Relaxed structures from a DFT study of the recoil ejection of F from the surface of a rearranged form of fluorinated β-Ga2O3(010), with terminal F and bridging F

They can include metastable forms, forms that only their symmetry keeps from distorting, and reference structures, such as a clean host or a free molecule. Many lattices were held, and may come from another functional. Learned potentials proposed many of the starting structures, and made any amorphous part.

A slab (32 F, 48 Ga and 56 O atoms), relaxed in r2SCAN with the first 48 atoms held:
136
Lattice="11.595 0 0 -2.9132 11.8541 0 0 0 24.6" pbc="T T F"
F 0.421 1.846 2.002
F 6.207 1.847 2.006
F 2.45 10.017 2.001
F 8.244 10.016 2
F 1.438 5.93 2.186
F 7.235 5.929 2.186
F 4.337 5.929 2.371
F 10.134 5.93 2.371
Ga 0.072 5.023 3.224
Ga 5.868 5.022 3.224
Ga 2.802 6.839 3.224
Ga 8.6 6.838 3.224
F 1.545 0.019 3.572
F 7.342 0.02 3.572
Ga 1.179 1.976 3.566
Ga 6.975 1.976 3.567
O 1.456 3.825 3.609
F 4.438 3.794 3.647
O 7.253 3.825 3.608
F 10.237 3.793 3.646
O 1.418 8.035 3.608
O 7.216 8.034 3.609
F -1.565 8.067 3.646
F 4.232 8.066 3.645
Ga 1.693 9.885 3.566
Ga 7.489 9.884 3.566
F 1.327 11.842 3.574
F 7.126 11.844 3.573
O 0.003 5.939 4.832
O 2.871 5.923 4.832
O 5.801 5.938 4.832
O 8.669 5.922 4.832
O 2.711 2.022 4.922
O 8.508 2.022 4.923
Ga 2.882 4.02 4.894
Ga 8.68 4.019 4.893
Ga -0.009 7.841 4.893
Ga 5.79 7.84 4.894
O 0.161 9.838 4.921
O 5.959 9.839 4.92
Ga 4.268 1.071 5.055
Ga 10.066 1.071 5.054
O 0.104 1.823 5.086
O 5.9 1.823 5.087
O 2.77 10.037 5.085
O 8.567 10.038 5.085
Ga -1.396 10.79 5.053
Ga 4.402 10.79 5.053
Ga -0.033 4.853 6.335
Ga 2.926 7.012 6.349
Ga 8.695 7.009 6.336
O 4.151 3.983 6.391
O 9.956 3.969 6.386
Ga 5.759 4.876 6.363
O -1.284 7.899 6.393
O 4.542 7.87 6.427
Ga 1.35 1.843 6.538
Ga 7.141 1.87 6.541
O 1.539 3.849 6.478
O 7.336 3.865 6.479
O 1.333 8.006 6.491
O 7.135 8.015 6.467
Ga 1.528 10.009 6.534
O 4.256 0.064 6.606
O 10.062 0.063 6.605
Ga 7.344 9.995 6.574
O -1.368 11.777 6.615
O 4.414 11.813 6.584
Ga 3.004 4.084 7.931
Ga 8.789 4.091 7.921
O 0.041 5.875 7.904
O 5.819 5.863 7.938
O 2.832 5.993 7.915
O 8.68 5.993 7.897
Ga -0.137 7.774 7.918
O 0.15 1.941 8.047
O 5.929 1.969 8.044
O 2.779 2.074 7.976
O 8.573 2.083 7.972
Ga 5.687 7.768 8.023
O 5.885 9.792 8.007
O 2.756 9.907 7.999
O 0.124 9.753 8.054
O 8.526 9.92 8.092
Ga 4.342 10.813 8.142
Ga 4.342 1.079 8.17
Ga 10.137 1.078 8.169
Ga -1.461 10.76 8.179
O 4.259 4.006 9.422
O 10.049 3.966 9.406
Ga 0.03 4.842 9.43
O 7.093 7.928 9.399
Ga 1.401 2.031 9.472
Ga 7.187 2.024 9.479
O 1.617 3.942 9.489
O 7.426 3.947 9.538
Ga 5.846 4.939 9.543
Ga 2.859 6.887 9.513
Ga 8.621 6.985 9.457
O -1.33 7.82 9.488
O 4.354 7.909 9.489
Ga 1.603 9.828 9.49
Ga 7.203 9.8 9.549
O 7.232 0.067 9.639
O 1.285 7.904 9.636
O 1.473 0.012 9.698
O 1.39 11.797 9.676
O 7.266 11.831 9.683
O 2.722 2.004 10.826
O 8.51 1.969 10.833
F 0.098 9.905 10.839
F 5.774 1.844 10.85
F 0.038 1.881 10.858
Ga 8.958 3.784 10.937
F 2.775 5.76 10.947
F 8.703 5.844 10.884
F 0.034 5.896 10.94
Ga -0.171 7.842 10.939
O 2.89 9.937 10.872
F 8.63 9.932 10.888
O 5.878 10.063 10.901
Ga 3.26 3.783 10.985
F 5.796 5.848 11.043
Ga 8.73 0.121 11.094
Ga 2.924 0.178 11.074
Ga 4.472 8.916 11.103
Ga -2.887 11.824 11.078
Ga 2.919 11.793 11.112
F 4.338 0.034 12.296
F 7.255 0.007 12.336
F 10.22 0.11 12.309
F -1.428 11.75 12.277
F 9.683 3.994 12.508
F 4.192 7.907 12.493
F 3.832 3.931 12.62
F -0.387 7.965 12.648
